Relaxed structures: amorphous SiO2/HfO2 with an oxide layer of 50% Al and 50% Be

Each slab has the added oxide between SiO2 below and HfO2 above. Learned potentials melted, quenched and relaxed it. DFT then relaxed only its middle, for up to 12 steps.

A slab (Al4Be4Hf24O106Si24), relaxed in r2SCAN:
162
Lattice="10.5 0 0 0 10.5 0 0 0 28" pbc="T T F"
O 2.688 8.373 5.228
O 8.114 7.74 5.325
O 5.634 8.903 5.267
O 0.233 7.231 5.549
O 8.917 5.226 5.56
O 9.83 2.774 5.772
O 2.514 5.866 5.897
Si 4.132 8.754 5.929
O 1.936 1.716 6.048
O 7.098 3.295 5.976
Si 9.237 6.753 5.987
Si 1.753 7.309 6.075
Si 7.04 8.724 6.071
O 4.581 2.198 6.237
O 4.945 4.82 6.218
Si 8.638 3.799 6.273
O 7.721 10.191 6.291
O 3.812 10.216 6.537
O 10.269 0.332 6.644
Si 0.407 1.832 6.599
Si 5.612 3.394 6.641
Si 3.354 1.25 6.749
Si 3.883 5.871 6.793
O 4.424 7.41 6.817
Si 8.854 0.055 7.403
O 9.16 6.843 7.61
O 6.888 8.104 7.593
O 1.863 7.658 7.694
O 8.757 3.938 7.9
O 0.353 2.418 8.137
O 5.71 3.415 8.245
O 3.043 1.366 8.317
O 8.46 1.379 8.253
O 3.432 5.638 8.348
O 9.001 9.326 8.448
Si 8.254 7.881 8.465
Si 9.342 2.672 8.731
Si 2.546 6.866 8.972
O 3.771 9.583 9.476
Si 3.772 0.674 9.577
O 5.231 1.368 9.702
Si 5.357 2.985 9.737
O 1.325 6.222 9.856
O 7.989 7.309 9.906
O 4.141 3.886 10.225
O 3.605 7.027 10.235
O 9.372 2.931 10.371
Be 3.691 5.256 10.458
O 6.539 3.334 10.77
Al 4.15 8.596 10.848
O 3.051 1.1 10.95
O 5.83 8.524 11.023
Si 6.977 7.454 11.154
O 6.34 5.967 11.345
Si 1.22 5.85 11.445
O 10.455 4.927 11.629
O 2.706 5.09 11.823
Si 9.481 3.644 11.883
Si 6.539 4.462 11.917
O 3.237 9.204 12.248
Si 2.879 0.323 12.337
O 7.933 7.978 12.336
O 1.223 7.133 12.387
O 8.052 4.239 12.459
O 1.31 0.56 12.595
O 5.195 4.328 12.925
O 10.118 2.891 13.159
Si 3.628 4.882 13.229
Be 0.244 7.849 13.258
O 3.812 0.88 13.526
O 9.456 0.028 13.709
O 4.033 6.415 13.676
Si 0.53 0.052 13.894
Si 7.96 7.65 13.901
O 1.006 8.991 14.005
O 9.558 7.288 14.061
O 7.041 6.371 14.201
O 2.99 4.275 14.534
Hf 2.785 7.924 14.451
O 6.72 1.129 14.648
O 4.591 8.732 14.743
O 7.486 8.909 14.835
Hf 4.993 0.104 14.901
Al 8.281 0.269 14.949
Al 10.315 2.568 14.86
O 0.94 1.098 15.112
Hf 5.502 5.681 15.192
O 1.283 6.503 15.235
Be 10.281 6.949 15.394
O 8.847 1.973 15.635
O 5.839 3.825 15.655
O 0.695 3.497 16.13
O 2.337 8.948 16.131
O 3.747 0.657 16.393
Hf 6.897 2.379 16.445
O 3.923 6.379 16.4
O 8.801 10.091 16.545
O 9.334 7.218 16.58
Hf 2.102 5.19 16.678
O 6.238 0.014 16.805
O 6.567 6.613 16.83
Hf 2.163 1.883 16.869
O 8.039 3.953 17.023
Hf 7.333 8.624 17.015
O 3.26 3.501 17.089
Si 1.979 8.575 17.619
O 1.634 7.002 17.741
Be 7.296 5.193 17.752
O 0.438 1.687 17.979
O 5.54 2.183 18.06
Hf 9.687 3.453 18.064
O 0.476 5.009 18.105
Hf 9.661 0.119 18.236
Hf 4.715 0.197 18.203
Hf 4.85 6.726 18.238
O 5.675 8.624 18.247
O 0.572 9.125 18.215
Hf 10.123 6.894 18.334
O 5.837 4.95 18.412
Al 4.527 3.686 18.465
O 8.441 1.761 18.644
O 3.202 8.938 18.621
O 3.067 1.484 18.686
O 3.348 5.277 18.718
O 8.523 5.492 18.74
O 8.484 8.743 18.694
O 4.394 0.025 20.331
O 9.643 0.027 20.33
O 4.389 3.535 20.328
O 9.64 3.527 20.331
O 4.396 7.027 20.329
O 9.644 7.03 20.328
O 1.868 0.029 20.526
O 7.118 0.027 20.522
O 1.864 3.528 20.526
O 7.114 3.528 20.525
O 1.87 7.03 20.52
O 7.119 7.029 20.528
Hf 2.98 1.779 20.815
Hf 8.232 1.778 20.814
Hf 2.983 5.279 20.812
Hf 8.231 5.278 20.814
Hf 2.987 8.779 20.814
Hf 8.236 8.778 20.815
Hf 0.398 0.026 21.914
Hf 5.651 0.027 21.913
Hf 0.395 3.527 21.914
Hf 5.644 3.528 21.912
Hf 0.401 7.028 21.91
Hf 5.649 7.028 21.914
O 1.544 1.777 22.341
O 4.354 1.784 22.283
O 6.794 1.777 22.337
O 9.603 1.779 22.287
O 1.545 5.279 22.336
O 4.351 5.281 22.289
O 6.793 5.277 22.339
O 9.604 5.281 22.285
O 1.551 8.777 22.337
O 4.36 8.777 22.288
O 6.801 8.78 22.34
O 9.61 8.78 22.288

A slab (Al4Be4Hf24O106Si24), relaxed in r2SCAN:
162
Lattice="10.5 0 0 0 10.5 0 0 0 28" pbc="T T F"
O 8.064 9.692 5.14
O 6.904 7.275 5.381
O 8.141 2.042 5.581
O 1.143 9.414 5.644
O 1.685 6.778 5.651
O 9.667 7.594 5.655
O 4.306 6.373 5.777
Si 8.178 8.204 5.845
O 1.596 1.596 5.958
O 2.412 4.269 6.019
Si 8.206 0.493 6.134
Si 0.683 7.931 6.178
O 10.346 3.455 6.333
Si 2.838 5.842 6.304
Si 5.647 7.048 6.433
Si 0.858 0.258 6.526
O 9.749 0.4 6.649
Si 1.409 3.101 6.591
Si 8.802 3.103 6.657
O 8.108 4.556 6.832
O 6.993 0.261 7.229
O 5.395 8.51 7.162
O 7.948 8.412 7.465
O 6.148 6.028 7.581
O 0.767 7.976 7.809
O 2.857 6.079 7.898
Si 6.639 9.309 7.898
O 1.36 10.481 8.049
O 8.52 2.298 8.054
Si 7.375 5.182 8.15
O 1.627 2.932 8.178
O 8.649 6.074 8.717
Si 0.899 9.18 8.9
O 6.852 3.969 9.083
O 6.315 9.93 9.383
Si 8.213 2.962 9.521
Si 0.861 3.541 9.53
Si 2.654 5.712 9.453
O 9.813 8.722 9.488
O 1.135 5.143 9.55
Si 8.803 7.409 9.631
O 9.765 3.462 9.797
O 7.147 7.701 9.776
O 3.639 4.517 10.015
O 1.833 9.258 10.187
O 2.789 6.967 10.446
Si 6.511 8.933 10.624
O 1.726 2.87 10.745
O 7.865 2.16 10.9
O 9.054 6.868 11.155
Si 3.045 3.665 11.283
Si 2.076 8.124 11.33
O 5.129 8.792 11.393
O 7.6 9.044 11.837
O 4.043 2.689 12.081
O 0.722 7.817 12.094
O 2.584 4.837 12.316
Si 8.101 7.541 12.26
Si 7.823 2.363 12.553
O 6.926 6.484 12.607
O 2.967 8.639 12.567
O 7.943 3.975 12.78
Si 4.445 9.186 12.801
O 4.357 0.27 13.032
O 6.351 1.892 13.062
Si 4.756 1.806 13.235
O 8.877 1.562 13.504
Si 7.131 5.159 13.541
Al 0.172 7.436 13.64
O 8.929 7.76 13.628
O 1.083 3.257 13.744
Si 1.839 4.646 13.715
O 5.657 4.641 13.934
O 0.925 5.937 14.113
O 5.107 8.551 14.133
O 1.52 0.35 14.74
Be 8.711 0.603 14.707
O 4.306 2.194 14.799
O 7.972 5.666 14.836
O 2.911 4.873 14.948
O 7.728 9.944 15.028
Hf 0.621 2.02 15.192
O 2.662 7.764 15.261
O 0.134 8.166 15.3
Be 2.151 6.279 15.381
Hf 4.82 4.195 15.623
Al 1.639 9.315 15.593
Hf 8.193 7.943 15.664
Be 6.757 0.148 15.937
O 9.637 0.871 15.961
Hf 4.554 8.136 15.961
O 9.704 3.583 16.15
Be 0.055 6.94 16.337
O 6.403 1.554 16.431
Al 8.404 4.843 16.422
O 6.507 7.535 16.429
O 6.674 4.16 16.531
O 4.526 6.04 16.549
O 3.266 9.789 16.518
O 1.287 6.154 16.693
Hf 4.406 1.033 16.76
O 9.176 6.522 16.784
O 5.676 9.832 16.809
O 1.485 2.593 16.98
O 0.826 9.712 17.18
O 4.316 2.978 17.359
Al 9.784 0.125 17.624
O 8.528 9.314 17.588
Hf 9.999 2.956 18.053
O 8.52 1.503 18.234
Hf 6.856 2.811 18.172
O 8.451 4.149 18.253
O 3.315 7.704 18.31
O 3.208 0.946 18.506
Hf 5.003 6.157 18.48
Hf 2.227 9.563 18.538
Hf 2.634 2.962 18.601
Hf 1.765 6.274 18.584
Hf 6.849 9.669 18.573
O 3.315 4.951 18.745
O 0.395 1.008 18.931
O 5.933 0.965 18.974
O 0.811 4.317 18.982
O 5.881 7.991 19.044
O 5.868 4.484 19.064
O 0.843 7.999 19.084
O 1.928 2.739 20.66
O 7.184 2.736 20.668
O 1.933 6.235 20.66
O 7.184 6.229 20.665
O 1.928 9.733 20.659
O 7.178 9.739 20.667
O 4.654 2.735 20.853
O 9.904 2.74 20.864
O 4.656 6.235 20.861
O 9.905 6.239 20.856
O 4.652 9.738 20.862
O 9.898 9.736 20.851
Hf 0.514 0.986 21.14
Hf 0.519 4.49 21.145
Hf 5.771 4.485 21.148
Hf 0.518 7.989 21.141
Hf 5.767 7.987 21.148
Hf 5.769 0.988 21.151
Hf 3.181 2.735 22.244
Hf 3.18 6.234 22.247
Hf 8.434 6.236 22.249
Hf 3.178 9.735 22.246
Hf 8.432 9.735 22.248
Hf 8.432 2.736 22.255
O 1.881 0.986 22.612
O 7.135 0.99 22.627
O 1.883 4.491 22.622
O 7.135 4.485 22.626
O 1.885 7.987 22.616
O 7.137 7.985 22.618
O 4.323 0.99 22.672
O 9.576 0.981 22.668
O 4.325 4.481 22.667
O 9.579 4.491 22.673
O 4.326 7.985 22.672
O 9.579 7.988 22.669

A slab (Al4Be4Hf24O106Si24), relaxed in r2SCAN:
162
Lattice="10.5 0 0 0 10.5 0 0 0 28" pbc="T T F"
O 3.106 8.949 5.22
O 0.48 10.253 5.249
O 5.95 8.423 5.371
O 4.925 0.256 5.7
O 8.492 9.428 5.807
O 8.967 1.576 5.949
Si 4.584 9.181 5.897
Si 1.683 9.349 5.943
O 7.892 6.78 6.046
Si 9.61 0.079 6.127
Si 7.364 8.308 6.215
O 0.907 7.991 6.336
O 6.48 2.259 6.463
O 8.209 4.13 6.639
O 10.202 5.732 6.758
Si 5.309 1.259 6.904
Si 8.014 2.541 6.871
Si 8.597 5.654 6.99
O 3.987 2.076 7.273
O 2.145 10.183 7.255
Si 0.682 6.831 7.414
O 4.511 8.769 7.492
O 10.131 0.107 7.685
O 2.105 6.207 7.786
O 7.072 8.589 7.798
Si 1.116 0.447 8.248
O 5.833 0.377 8.167
O 1.533 2.036 8.233
O 8.243 2.182 8.443
Si 5.747 9.278 8.437
Si 3.064 2.583 8.471
O 3.358 4.165 8.538
O 8.265 6.064 8.54
O 0.012 7.313 8.819
Si 2.675 5.5 9.106
Si 9.092 6.967 9.621
O 3.711 6.595 9.733
O 1.349 10.314 9.749
O 6.17 2.968 9.786
O 3.671 2.009 9.875
Si 7.719 2.536 9.92
O 5.635 8.862 9.923
O 8.041 8.036 10.309
O 8.651 3.732 10.416
O 1.841 4.967 10.415
Si 4.835 2.799 10.669
O 9.608 6.097 10.897
O 7.844 1.411 11.124
O 4.324 4.238 11.165
Si 3.882 7.319 11.182
Si 6.624 8.362 11.157
O 3.155 8.762 11.191
Si 1.868 9.829 11.255
Si 8.958 4.789 11.567
Si 2.849 4.732 11.703
O 5.46 7.297 11.663
O 6.436 9.812 11.933
O 5.264 1.936 11.982
O 0.741 8.962 12.034
O 2.254 0.63 12.117
O 7.53 5.237 12.248
O 3.196 6.242 12.283
Si 7.243 0.579 12.359
O 10.004 4.178 12.622
O 2.371 3.629 12.723
O 7.61 7.877 12.785
Al 2.288 1.931 13.254
Be 0.662 8.189 13.297
Be 8.732 8.886 13.263
O 8.526 10.47 13.299
Si 7.307 6.371 13.373
Si 5.217 2.229 13.597
O 6.616 1.248 13.826
Si 10.218 3.345 14.001
O 5.638 3.698 14.023
O 0.728 2.1 14.068
O 5.846 6.35 14.143
O 9.815 8.297 14.118
O 3.826 1.737 14.195
O 1.355 7.067 14.201
Be 5.017 5.018 14.294
O 8.756 2.752 14.41
O 8.379 6.072 14.537
Al 8.332 1.127 14.693
O 0.213 4.512 15.068
Al 2.716 6.543 15.146
O 3.78 5.13 15.234
Hf 10.101 6.61 15.242
Be 5.38 7.354 15.256
O 3.924 7.858 15.409
O 8.569 0.4 16.296
O 6.29 7.839 16.409
O 1.662 6.02 16.606
O 2.664 0.454 16.683
O 5.937 2.747 16.744
O 9.31 2.96 16.93
O 2.369 3.234 16.924
O 5.953 5.269 16.863
O 9.272 5.513 16.915
O 9.549 8.219 16.875
Hf 3.859 9.412 16.937
O 5.775 10.367 16.866
Hf 4.266 3.98 16.96
Hf 0.553 4.07 17.126
Hf 7.522 9.275 17.102
Hf 7.576 3.974 17.217
O 2.02 8.508 17.18
Al 0.46 8.99 17.705
Hf 5.799 1.337 18.312
Hf 9.289 1.439 18.29
Hf 2.413 1.551 18.274
Hf 5.835 6.664 18.284
O 4.158 7.802 18.302
Hf 2.278 6.798 18.397
O 0.568 2.463 18.533
O 4.175 2.553 18.534
Hf 9.266 6.718 18.485
O 3.956 5.283 18.584
O 7.537 7.824 18.598
O 0.313 10.457 18.592
O 7.534 2.521 18.654
O 0.583 5.227 18.816
O 7.577 5.242 18.83
O 4.032 10.496 18.805
O 7.619 10.469 18.758
O 0.484 7.744 18.952
O 2.284 1.109 20.446
O 9.285 1.11 20.45
O 5.785 1.109 20.45
O 2.286 6.361 20.456
O 5.785 6.357 20.453
O 9.289 6.361 20.452
O 2.289 3.833 20.645
O 5.788 3.83 20.647
O 9.289 3.834 20.65
O 2.288 9.082 20.648
O 5.789 9.08 20.644
O 9.287 9.082 20.646
Hf 0.538 4.948 20.937
Hf 4.039 4.947 20.935
Hf 7.538 4.946 20.935
Hf 0.537 10.197 20.931
Hf 4.039 10.194 20.93
Hf 7.539 10.196 20.933
Hf 2.288 2.358 22.032
Hf 5.787 2.358 22.036
Hf 9.288 2.358 22.036
Hf 2.287 7.611 22.04
Hf 5.787 7.609 22.037
Hf 9.287 7.61 22.037
O 0.537 1.063 22.403
O 4.037 1.063 22.401
O 7.538 1.062 22.407
O 0.537 6.315 22.411
O 4.039 6.313 22.409
O 7.538 6.314 22.406
O 0.54 3.504 22.46
O 4.037 3.504 22.46
O 7.536 3.504 22.462
O 0.537 8.757 22.46
O 4.039 8.755 22.461
O 7.536 8.755 22.461

A slab (Al4Be4Hf24O106Si24), relaxed in r2SCAN:
162
Lattice="10.5 0 0 0 10.5 0 0 0 28" pbc="T T F"
O 5.563 3.87 5.186
O 8.309 4.967 5.2
O 2.836 3.386 5.42
O 0.028 6.51 5.459
O 0.514 9.245 5.575
O 0.252 3.848 5.683
O 1.137 1.319 5.877
Si 7.028 4.199 5.887
Si 9.777 5.136 5.921
O 6.629 0.207 6.08
O 9.182 0.542 6.099
O 7.637 2.713 6.096
Si 4.324 3.213 6.062
O 4.456 1.588 6.19
Si 1.472 2.885 6.156
O 4.326 9.26 6.239
Si 0.607 7.782 6.289
Si 0.201 0.11 6.41
Si 5.103 0.162 6.632
Si 7.81 1.194 6.595
O 2.194 7.564 6.607
O 6.644 5.121 7.182
Si 3.623 8.075 7.178
O 4.559 6.758 7.392
O 4.365 4.037 7.484
O 9.522 5.233 7.509
O 10.154 7.907 7.613
O 1.792 2.909 7.748
Si 5.218 5.362 7.951
O 0.399 10.289 8.032
O 5.194 0.178 8.239
O 7.838 1.337 8.197
O 3.38 8.829 8.604
Si 10.381 8.952 8.845
Si 9.958 5.44 9.083
Si 1.027 2.786 9.212
O 10.146 1.906 9.375
Si 4.532 9.69 9.375
O 0.526 4.284 9.499
O 5.446 5.693 9.513
Si 8.521 1.762 9.592
O 0.306 6.731 9.606
O 9.012 9.016 9.659
O 8.583 5.509 9.923
O 1.104 9.037 10.035
O 7.822 3.096 10.103
O 5.321 8.427 10.054
O 3.208 6.712 10.226
O 2.138 2.211 10.271
Al 1.668 7.275 10.449
O 3.943 0.215 10.473
Si 4.797 6.884 10.461
O 8.146 0.656 10.736
Si 8.135 4.392 11.03
Si 8.603 9.665 11.092
Si 2.977 1.24 11.269
Si 0.988 9.51 11.648
O 9.498 4.108 11.869
O 7.61 8.692 11.882
O 1.918 0.232 12.029
O 6.929 4.73 11.985
O 5.069 6.622 12.006
O 9.966 9.764 12.007
O 1.494 8.008 12.129
O 3.792 2.04 12.416
Be 6.008 5.66 12.679
Si 9.996 4.458 13.365
O 0.48 5.738 13.368
Si 7.34 8.535 13.488
Al 1.393 7.12 13.695
O 5.796 8.546 13.82
Si 4.454 2.03 13.916
O 0.391 3.183 13.863
O 5.679 1.011 14.048
O 5.907 5.878 14.248
O 8.047 9.825 14.194
O 8.66 4.597 14.271
O 8.328 7.476 14.278
O 8.751 1.717 14.41
O 3.017 7.196 14.369
Al 4.82 7.265 14.437
O 4.989 3.428 14.6
Si 10.231 2.081 14.858
O 0.803 8.281 14.884
O 3.251 1.823 15.036
O 0.703 0.83 15.105
Hf 7.202 0.8 15.313
Hf 7.02 4.524 15.309
Hf 9.422 8.701 15.434
Be 2.152 0.771 15.601
Al 2.603 8.221 15.879
O 4.534 7.863 16.137
O 2.711 9.932 16.202
O 7.239 2.679 16.262
O 10.135 2.918 16.329
Hf 3.862 3.327 16.449
O 8.746 10.319 16.555
O 5.261 4.806 16.696
O 5.973 10.312 16.849
O 8.281 5.026 16.896
O 2.143 4.411 17.088
O 9.404 7.715 17.18
O 1.793 7.567 17.305
O 2.356 1.517 17.43
Be 2.97 0.039 17.592
O 4.83 2.333 17.772
Hf 0.929 2.824 17.813
Hf 5.399 8.43 17.823
Hf 8.464 3.082 17.869
Be 0.352 7.968 18.086
O 6.778 6.941 18.274
O 9.969 1.631 18.481
Hf 2.22 5.997 18.541
Hf 8.849 6.122 18.477
Hf 8.929 10.407 18.539
Hf 5.67 0.816 18.598
Hf 5.454 5.372 18.59
O 4.085 6.961 18.603
O 4.006 9.859 18.633
O 7.479 1.568 18.721
O 10.177 4.19 18.802
O 0.273 6.643 18.948
O 0.051 9.314 18.944
O 7.032 9.513 19.026
O 7.24 4.347 19.056
O 3.656 4.462 19.076
O 1.887 0.297 20.654
O 5.392 0.294 20.653
O 8.89 0.298 20.654
O 1.896 5.547 20.667
O 5.395 5.546 20.667
O 8.897 5.551 20.673
O 1.891 3.02 20.859
O 5.394 3.019 20.856
O 8.893 3.023 20.862
O 1.895 8.267 20.851
O 5.394 8.265 20.852
O 8.894 8.27 20.86
Hf 3.643 4.135 21.148
Hf 0.145 9.385 21.136
Hf 3.644 9.383 21.134
Hf 7.143 9.383 21.138
Hf 0.144 4.138 21.155
Hf 7.143 4.137 21.153
Hf 1.89 1.545 22.242
Hf 5.391 1.545 22.241
Hf 8.89 1.545 22.243
Hf 1.897 6.801 22.249
Hf 5.394 6.799 22.25
Hf 8.896 6.802 22.256
O 0.139 0.25 22.611
O 3.642 0.252 22.605
O 7.14 0.25 22.61
O 0.151 5.504 22.631
O 3.647 5.504 22.622
O 7.144 5.504 22.628
O 0.141 2.692 22.676
O 3.641 2.693 22.671
O 7.14 2.692 22.675
O 0.148 7.948 22.669
O 3.645 7.949 22.67
O 7.142 7.947 22.671

A slab (Al4Be4Hf24O106Si24), relaxed in r2SCAN:
162
Lattice="10.5 0 0 0 10.5 0 0 0 28" pbc="T T F"
O 8.124 0.929 5.198
O 7.974 6.078 5.342
O 9.106 3.44 5.398
O 7.489 8.835 5.415
O 5.513 0.102 5.511
O 0.269 1.223 5.47
Si 9.298 1.867 5.836
Si 7.098 10.354 5.859
O 2.879 0.58 6.01
O 4.642 2.486 6.102
Si 8.251 4.642 6.12
O 5.643 7.14 6.135
Si 7.268 7.373 6.095
O 6.774 4.021 6.32
O 1.047 9.253 6.274
Si 1.318 0.357 6.39
Si 4.408 0.924 6.394
O 4.247 4.987 6.357
O 2.831 7.26 6.454
Si 5.257 3.793 6.789
Si 4.265 6.544 6.777
Si 1.547 7.996 7.181
O 7.22 0.104 7.471
O 9.171 1.807 7.456
O 9.016 5.047 7.509
O 0.276 7.023 7.463
O 8.074 7.434 7.529
O 1.049 0.831 7.927
O 4.71 0.629 7.984
Si 9.333 6.546 8.083
O 5.75 8.758 8.288
O 5.366 3.629 8.401
O 4.401 6.579 8.399
Si 6.03 10.327 8.525
Si 10.263 1.562 8.608
O 2.059 8.61 8.588
O 2.837 3.448 8.961
O 0.279 2.978 9.224
Si 5.205 7.643 9.331
Si 4.367 3.669 9.659
O 9.166 6.683 9.682
O 9.567 0.783 9.866
O 6.317 0.212 10.043
Si 1.68 3 10.006
O 6.488 7.1 10.126
Si 2.49 8.239 10.112
O 4.12 8.354 10.303
O 2.044 6.769 10.499
O 4.892 2.432 10.617
O 4.188 4.959 10.574
Si 7.888 6.544 10.697
O 1.918 1.589 10.751
Be 2.805 5.522 10.769
O 1.813 9.407 11.025
Si 6.062 1.438 11.075
O 7.548 2.133 11.14
O 1.704 4.227 11.133
O 7.686 5.025 11.142
Si 8.967 1.249 11.307
Si 2.008 0.31 11.761
O 9.724 2.494 11.998
O 8.266 7.498 12.045
Al 8.612 3.899 12.123
O 9.987 5.227 12.253
O 8.864 10.425 12.269
O 3.387 0.413 12.543
O 5.896 0.801 12.532
Si 0.969 4.684 12.549
Be 8.726 8.885 12.645
O 0.859 0.475 12.908
O 1.885 5.819 13.213
Si 4.648 0.559 13.534
O 0.929 3.528 13.669
O 8.159 4.401 13.749
Hf 8.688 6.222 13.735
Be 9.874 10.337 13.679
Al 0.853 1.866 14.041
O 9.422 8.832 14.043
O 4.473 1.954 14.353
O 4.851 9.721 14.379
O 5.577 4.328 14.694
O 6.93 6.685 14.784
O 10.056 0.929 14.875
O 10.138 6.457 15.085
Si 4.408 3.33 15.167
Hf 1.631 5.702 15.19
O 2.975 4.07 15.283
O 1.931 1.531 15.419
Si 6.261 5.459 15.634
O 2.612 7.25 15.701
Hf 5.14 8.286 15.742
O 7.655 2.209 15.806
Be 0.841 0.544 16.007
Hf 9.741 8.206 16.331
Al 9.002 1.276 16.412
O 5.05 6.193 16.469
O 8.824 9.996 16.589
O 6.53 9.04 16.671
O 0.972 9.551 16.659
O 4.516 3.021 16.795
O 0.999 4.417 16.787
O 7.201 4.768 16.779
Hf 2.275 2.792 17.07
O 3.84 8.989 17.072
O 0.216 1.493 17.25
Hf 6.647 2.597 17.42
Al 2.307 8.008 17.37
O 0.632 7.188 17.512
O 8.475 7.279 17.545
O 5.708 0.899 17.85
O 8.182 1.459 18.144
O 2.611 1.167 18.268
Hf 7.536 10.009 18.253
O 2.831 6.536 18.383
Hf 0.914 5.431 18.528
Hf 4.52 5.476 18.536
Hf 7.749 5.742 18.541
Hf 4.219 10.319 18.534
Hf 0.741 10.485 18.567
O 2.458 3.979 18.881
O 9.512 4.7 18.907
O 6.046 3.955 18.962
O 5.987 6.583 18.968
O 2.289 9.169 18.977
O 9.526 9.469 19.006
O 5.862 9.24 19.133
O 4.223 5.239 20.648
O 0.722 10.481 20.647
O 4.222 10.488 20.644
O 7.722 10.488 20.646
O 0.726 5.231 20.651
O 7.721 5.241 20.651
O 0.724 2.705 20.841
O 4.223 2.713 20.844
O 7.726 2.715 20.839
O 0.722 7.955 20.832
O 4.223 7.962 20.846
O 7.722 7.962 20.844
Hf 2.473 3.827 21.134
Hf 5.974 3.831 21.129
Hf 9.476 3.829 21.133
Hf 2.471 9.075 21.125
Hf 5.972 9.079 21.131
Hf 9.473 9.078 21.127
Hf 0.722 1.238 22.232
Hf 4.222 1.24 22.23
Hf 7.723 1.244 22.228
Hf 0.723 6.492 22.23
Hf 4.222 6.49 22.235
Hf 7.722 6.494 22.235
O 2.475 5.198 22.605
O 5.971 5.2 22.603
O 9.473 5.2 22.604
O 2.471 10.445 22.597
O 9.472 10.448 22.599
O 5.97 10.45 22.6
O 2.471 2.387 22.662
O 5.975 2.391 22.654
O 9.473 2.39 22.659
O 2.467 7.64 22.656
O 5.973 7.642 22.663
O 9.476 7.642 22.655

A slab (Al4Be4Hf24O106Si24), relaxed in r2SCAN:
162
Lattice="10.5 0 0 0 10.5 0 0 0 28" pbc="T T F"
O 7.371 4.934 5.234
O 4.651 5.591 5.206
O 2.756 3.813 5.442
O 6.246 7.569 5.421
O 1.428 1.684 5.481
O 9.384 2.866 5.476
O 9.777 0.232 5.746
Si 6.162 5.963 5.723
O 4.251 1.66 5.908
Si 10.389 1.69 6.05
Si 3.29 5.213 6.025
O 2.093 6.323 6.037
O 6.211 10.37 6.047
Si 2.782 2.344 6.13
O 6.855 2.518 6.086
Si 8.045 3.649 6.063
O 8.3 8.687 6.194
O 0.492 8.458 6.384
Si 6.706 8.83 6.367
Si 5.757 1.38 6.521
Si 9.676 9.382 6.63
Si 1.117 7.121 7.076
O 6.214 5.723 7.329
O 8.59 4.231 7.503
O 3.717 4.89 7.555
O 10.267 6.33 7.562
O 10.495 1.789 7.681
O 2.528 2.356 7.749
O 6.161 8.542 7.864
O 5.701 1.542 8.134
O 9.468 9.701 8.2
Si 9.78 4.975 8.328
O 2.06 7.514 8.347
O 0.676 4.146 8.366
Si 5.046 5.304 8.361
Si 1.121 2.605 8.523
O 5.405 4 9.212
O 4.89 6.657 9.259
Si 5.813 8.02 9.33
Si 10.284 10.496 9.401
Si 5.806 2.457 9.47
O 0.705 1.601 9.846
O 9.219 5.169 9.797
O 0.997 9.506 9.774
Si 1.774 8.064 9.888
O 5.019 9.318 9.913
O 7.333 2.432 9.993
O 7.041 7.717 10.35
O 9.022 0.136 10.37
O 0.887 6.928 10.617
O 4.951 1.892 10.705
O 2.975 8.322 10.939
Be 9.669 4.411 10.966
Si 4.311 9.16 11.363
O 0.659 4.457 11.516
Si 7.67 2.642 11.568
O 9.255 3.049 11.569
O 2.619 2.314 11.675
Si 8.656 10.485 11.933
Si 4.05 1.645 12.03
Hf 0.739 2.411 11.989
Si 0.986 6.02 11.956
Si 6.965 7.868 11.993
O 3.879 0.022 12.095
O 6.854 3.807 12.238
O 7.645 1.187 12.328
O 5.413 8.376 12.271
O 8.047 9.074 12.362
O 10.197 0.302 12.496
O 2.411 6.004 12.643
O 7.358 6.551 12.795
O 10.303 6.451 12.964
Al 6.493 5.113 13.313
O 4.567 2.231 13.425
O 4.929 5.794 13.478
O 0.804 1.98 13.895
Si 0.255 0.457 14.083
Hf 3.331 6.225 14.338
O 1.322 9.873 14.447
Si 10.336 6.622 14.603
Al 4.716 3.186 14.846
Be 2.02 8.593 14.761
O 9.372 0.417 14.926
O 6.306 4.105 14.878
O 1.359 7.185 14.916
O 3.553 8.284 14.882
O 9.294 7.756 15.069
O 6.426 9.326 15.107
O 3.379 4.359 15.234
O 10.122 5.176 15.288
Al 4.92 8.927 15.856
Hf 8.151 9.158 15.881
Be 8.764 1.397 15.964
O 8.589 2.839 16.436
O 4.862 2.517 16.511
Hf 6.739 4.038 16.869
O 5.166 7.582 16.93
O 8.286 0.395 17.028
O 1.313 2.865 16.961
O 4.33 10.235 16.975
Hf 10.177 4.23 17.087
O 1.481 5.409 17.156
Hf 3.064 4.073 17.295
O 8.279 5.271 17.253
O 4.969 4.961 17.392
O 1.323 10.271 17.515
O 7.804 8.237 17.556
Al 2.941 9.635 17.875
Be 0.137 9.574 18.281
Hf 4.915 1.365 18.372
O 6.633 2.757 18.42
O 2.937 7.979 18.381
O 10.392 8.069 18.381
Hf 4.811 6.621 18.533
Hf 1.277 1.622 18.588
Hf 8.451 6.777 18.612
Hf 8.276 1.538 18.661
O 3.201 2.616 18.655
O 10.002 2.728 18.684
Hf 1.375 6.718 18.665
O 10.15 5.51 19.016
O 10.056 0.22 19.143
O 6.542 0.349 19.135
O 3.107 5.461 19.081
O 3.19 0.251 19.182
O 6.643 5.975 19.154
O 1.362 1.5 20.763
O 4.857 1.498 20.757
O 8.366 1.501 20.755
O 1.363 6.748 20.759
O 4.86 6.749 20.759
O 8.364 6.752 20.757
O 4.858 4.228 20.948
O 8.36 4.23 20.95
O 1.361 4.226 20.953
O 1.363 9.475 20.951
O 4.859 9.477 20.955
O 8.363 9.481 20.951
Hf 3.11 0.096 21.248
Hf 6.611 0.095 21.242
Hf 10.114 0.097 21.244
Hf 3.109 5.347 21.244
Hf 6.609 5.346 21.242
Hf 10.11 5.346 21.242
Hf 1.36 2.762 22.345
Hf 4.858 2.761 22.338
Hf 8.36 2.76 22.337
Hf 1.361 8.011 22.342
Hf 4.86 8.01 22.343
Hf 8.362 8.013 22.339
O 3.111 1.473 22.717
O 6.611 1.471 22.708
O 10.111 1.472 22.714
O 3.11 6.721 22.714
O 6.612 6.722 22.711
O 10.111 6.723 22.711
O 3.11 3.914 22.77
O 6.607 3.911 22.764
O 10.108 3.913 22.768
O 3.109 9.163 22.775
O 6.611 9.162 22.768
O 10.111 9.165 22.769
